Relaxed structures from a DFT study of cleavage through a sheet of interstitial H in the (10-10) plane of AlN (P63mc); wurtzite structure, 3.24 H per nm² or 1 per 2 primitive cells of the plane, neutral cell, cut between atomic planes 1.79 Å apart, with Al and N outermost on both sides

They can include metastable forms, forms that only their symmetry keeps from distorting, and reference structures, such as a clean host or a free molecule. Many lattices were held, and may come from another functional. Learned potentials proposed many of the starting structures, and made any amorphous part.

A slab (16 Al and 16 N atoms), relaxed in r2SCAN with the first 8 atoms held:
32
Lattice="3.1049 -4.9754 0 3.1049 4.9754 0 0 0 21.5" pbc="T T F"
N 3.105 -4.375 9.835
Al 3.105 -2.476 9.835
N 3.105 0.6 9.835
Al 3.105 2.499 9.835
Al 3.105 -4.964 11.628
N 3.105 -1.887 11.628
Al 3.105 0.011 11.628
N 3.105 3.088 11.628
N 3.105 -2.383 6.318
N 3.105 2.592 6.318
Al 3.105 -4.111 6.572
Al 3.105 0.864 6.572
Al 1.552 -1.792 7.033
Al 4.657 -1.792 7.033
N 1.552 0.1 7.106
N 4.657 0.1 7.106
N 1.552 -1.897 8.992
N 4.657 -1.897 8.992
Al 1.552 -0.026 9.021
Al 4.657 -0.026 9.021
Al 1.552 2.462 12.442
Al 4.657 2.462 12.442
N 1.552 0.591 12.471
N 4.657 0.591 12.471
N 1.552 -2.388 14.356
N 4.657 -2.388 14.356
Al 1.552 0.696 14.43
Al 4.657 0.696 14.43
Al 3.105 -1.624 14.891
Al 3.105 3.352 14.891
N 3.105 -4.871 15.145
N 3.105 0.105 15.145

A slab (16 Al, 1 H and 16 N atoms), relaxed in r2SCAN with the first 8 atoms held:
33
Lattice="3.1049 -4.9754 0 3.1049 4.9754 0 0 0 21.5" pbc="T T F"
N 3.104 -4.375 9.835
Al 3.104 -2.476 9.835
N 3.104 0.6 9.835
Al 3.104 2.499 9.835
Al 3.104 -4.964 11.628
N 3.104 -1.887 11.628
Al 3.104 0.011 11.628
N 3.104 3.088 11.628
N 3.104 -2.381 6.313
N 3.104 2.594 6.314
Al 3.104 -4.11 6.564
Al 3.104 0.866 6.564
Al 1.552 -1.791 7.029
Al 4.657 -1.791 7.029
N 1.552 0.102 7.104
N 4.657 0.102 7.104
N 1.552 -1.897 8.987
N 4.657 -1.897 8.987
Al 1.551 -0.027 9.016
Al 4.657 -0.027 9.016
Al 1.554 -2.481 12.505
Al 4.655 -2.481 12.505
N 1.54 0.6 12.514
N 4.668 0.6 12.514
N 1.544 -1.871 14.322
N 4.664 -1.871 14.322
Al 1.584 0.019 14.333
Al 4.624 0.019 14.333
N 3.104 0.596 15.13
Al 3.104 2.373 15.061
N 3.104 -4.322 15.168
Al 3.104 -2.414 15.224
H 3.104 -4.647 16.137

A slab (16 Al, 1 H and 16 N atoms, net moment 1 μB), relaxed in r2SCAN with the first 8 atoms held:
33
Lattice="3.1049 -4.9754 0 3.1049 4.9754 0 0 0 21.5" pbc="T T F"
N 3.104 -4.375 9.835
Al 3.104 -2.476 9.835
N 3.104 0.6 9.835
Al 3.104 2.499 9.835
Al 3.104 -4.964 11.628
N 3.104 -1.887 11.628
Al 3.104 0.011 11.628
N 3.104 3.088 11.628
N 3.104 -2.383 6.312
N 3.104 2.593 6.313
Al 3.104 -4.111 6.565
Al 3.104 0.865 6.565
Al 1.552 -1.792 7.029
Al 4.657 -1.792 7.029
N 1.552 0.101 7.104
N 4.657 0.101 7.104
N 1.552 -1.898 8.986
N 4.657 -1.898 8.986
Al 1.552 -0.029 9.017
Al 4.657 -0.029 9.017
Al 1.562 -2.481 12.504
Al 4.647 -2.481 12.504
N 1.542 0.599 12.513
N 4.667 0.599 12.513
N 1.557 -1.873 14.32
N 4.652 -1.873 14.32
Al 1.584 0.014 14.334
Al 4.625 0.014 14.334
Al 3.104 2.363 14.951
N 3.104 0.609 15.128
N 3.104 -4.345 15.159
Al 3.104 -2.42 15.3
H 3.104 -4.655 16.132

A periodic cell of the crystal with a sheet of the guest (16 Al, 1 H and 16 N atoms), relaxed in r2SCAN with its height free:
33
Lattice="3.1049 -4.9754 0 3.1049 4.9754 0 0 0 10.7899" pbc="T T T"
Al 0.019 0.008 0.843
Al 3.175 0.008 0.843
N 3.139 -1.908 0.859
N 3.16 3.067 0.859
N 1.597 0.578 1.747
Al 1.597 -2.471 1.779
N 4.702 0.624 1.805
Al 1.597 2.473 1.754
N 4.702 -1.903 3.549
N 1.597 -1.885 3.565
Al 1.597 0.011 3.552
Al 4.702 -0.002 3.569
N 3.149 -4.384 4.459
Al 3.148 -2.486 4.454
N 3.15 0.591 4.459
Al 3.152 2.489 4.454
N 3.149 -1.897 6.246
N 3.151 3.078 6.246
Al 0.042 0.001 6.252
Al 3.152 0.001 6.252
Al 1.597 -2.487 7.147
N 1.597 0.59 7.139
Al 1.597 2.486 7.132
N 4.702 0.591 7.159
N 1.597 -1.885 8.941
N 4.702 -1.897 8.917
Al 1.597 0.01 8.929
Al 4.702 0.011 8.972
N 3.181 -4.35 9.831
Al 3.152 -2.467 9.84
N 3.118 0.625 9.831
Al 3.148 2.509 9.84
H 4.702 -0.667 10.739

A periodic cell of the crystal with a sheet of the guest (16 Al, 1 H and 16 N atoms, net moment 1 μB), relaxed in r2SCAN with its height free:
33
Lattice="3.1049 -4.9754 0 3.1049 4.9754 0 0 0 10.7869" pbc="T T T"
N 3.085 -1.9 0.925
Al 3.085 -0.003 0.931
Al 6.19 0.001 0.916
N 3.085 3.078 0.91
Al 4.64 -2.488 1.813
N 1.531 0.589 1.817
N 4.639 0.589 1.817
Al 4.635 2.487 1.813
N 1.532 -1.901 3.607
N 4.637 -1.901 3.607
Al 1.531 -0.003 3.609
Al 4.638 -0.003 3.609
N 3.085 -4.383 4.501
Al 3.085 -2.487 4.509
N 3.085 0.582 4.511
Al 3.085 2.482 4.498
N 3.085 -1.912 6.31
Al 3.085 -0.018 6.303
Al 6.19 0.004 6.288
N 3.085 3.094 6.273
Al 4.651 -2.485 7.215
N 1.523 0.571 7.201
N 4.647 0.571 7.201
Al 4.623 2.491 7.215
H 3.085 1.713 8.108
N 1.553 -1.876 9.019
N 4.617 -1.876 9.019
Al 1.531 0.007 9.012
Al 4.639 0.007 9.012
N 3.085 -4.377 9.908
Al 3.085 -2.478 9.919
N 3.085 0.583 9.928
Al 3.085 2.495 9.893
